Relaxed structures: Fm-3m ThO2(111) on Fm-3m CaF2(111)

1 cell of ThO2(111) on 1 of CaF2(111), with [01-1] along [10-1]; the film is strained by −2.9% and −2.9% in the plane and +3.4% along its normal. The learned potential PET-MAD placed the film on the substrate, for up to three pairs of terminations. DFT then relaxed up to 6 Å on each side of the interface, with the rest of the substrate held and the rest of the film rigid, and the same atoms of each slab alone.

The interface (6 Ca, 12 F, 12 O and 6 Th atoms), relaxed in r2SCAN+rVV10:
36
Lattice="3.8374 0 0 -1.9187 3.3233 0 0 0 50.4" pbc="T T F"
F 0.004 0.002 6.607
Ca 1.921 1.106 7.416
F 0.004 2.216 8.206
F 1.919 1.107 9.749
Ca -0.004 2.215 10.533
F 1.919 3.322 11.321
F 0 2.216 12.892
Ca 0 0 13.675
F 1.919 1.108 14.459
F 0 0 16.025
Ca 1.919 1.108 16.809
F 0 2.216 17.592
F 1.918 1.109 19.16
Ca -0.001 2.216 19.942
F -0.001 0.001 20.724
F -0.001 2.217 22.3
Ca -0.001 0.002 23.08
F 1.917 1.11 23.828
O -0.002 0.003 25.495
Th 1.918 1.11 26.347
O -0.002 2.219 27.201
O 1.917 1.111 28.81
Th -0.001 2.22 29.664
O -0.002 0.004 30.515
O -0.002 2.22 32.136
Th -0.002 0.004 32.992
O 1.916 1.112 33.846
O -0.002 0.004 35.474
Th 1.917 1.112 36.329
O -0.002 2.22 37.183
O 1.917 1.112 38.811
Th -0.002 2.218 39.678
O -0.002 0.005 40.538
O -0.004 2.221 42.064
Th -0.002 0.005 42.945
O 1.915 1.11 43.755

The strained slab of Fm-3m ThO2(111) alone (12 O and 6 Th atoms), relaxed in r2SCAN+rVV10:
18
Lattice="3.8374 0 0 -1.9187 3.3233 0 0 0 32" pbc="T T F"
O -0.001 0.007 6.885
Th 1.917 1.115 7.711
O -0.001 2.223 8.572
O 1.917 1.115 10.146
Th -0.001 2.222 11.007
O -0.001 0.007 11.857
O -0.001 2.222 13.48
Th -0.001 0.007 14.335
O 1.917 1.115 15.189
O -0.001 0.007 16.817
Th 1.918 1.115 17.672
O -0.001 2.222 18.526
O 1.918 1.115 20.154
Th -0.001 2.221 21.021
O -0.001 0.007 21.882
O -0.003 2.224 23.407
Th -0.002 0.007 24.288
O 1.916 1.113 25.098
